Relaxed crystal structures

ReO3 (Pm-3m), relaxed in PBE:
{"group": "Pm-3m", "cell": {"a": 3.774}, "sites": [["Re", "1a", 0, 0, 0], ["O", "3d", 0.5, 0, 0]]}

ReO3 (P6322), relaxed in PBE:
{"group": "P6_322", "cell": {"a": 4.892, "c": 4.486}, "sites": [["Re", "2c", "1/3", "2/3", 0.25], ["O", "6g", 0.3755, 0, 0]]}

ReO3 (P42/mnm), relaxed in PBE:
{"group": "P4_2/mnm", "cell": {"a": 4.679, "c": 8.704}, "sites": [["Re", "4e", 0, 0, 0.3544], ["O", "4f", 0.2802, 0.2802, 0], ["O", "8j", 0.2657, 0.2657, 0.3138]]}

ReO3 (Pnna), relaxed in PBE:
{"group": "Pnna", "cell": {"a": 5.169, "b": 5.101, "c": 8.534}, "sites": [["Re", "4c", 0.25, 0, 0.0969], ["O", "4d", 0.162, 0.25, 0.25], ["O", "8e", 0.5644, 0.1917, 0.064]]}

ReO3 (Cmcm), relaxed in PBE:
{"group": "Cmcm", "cell": {"a": 3.775, "b": 16.476, "c": 3.758}, "sites": [["Re", "4c", 0, 0.0866, 0.25], ["O", "4c", 0, 0.1892, 0.25], ["O", "4c", 0, 0.9483, 0.25], ["O", "4c", 0, 0.5778, 0.25]]}

ReO3 (P-31c), relaxed in PBE:
{"group": "P-31c", "cell": {"a": 5.019, "c": 8.894}, "sites": [["Re", "2b", 0, 0, 0], ["Re", "2c", "1/3", "2/3", 0.25], ["O", "12i", 0.2726, 0.3392, 0.1215]]}

ReO3 (Pnma), relaxed in PBE:
{"group": "Pnma", "cell": {"a": 4.873, "b": 8.813, "c": 4.609}, "sites": [["Re", "4c", 0.35, 0.25, 0.0598], ["O", "4c", 0.5624, 0.25, 0.707], ["O", "8d", 0.135, 0.1138, 0.2931]]}
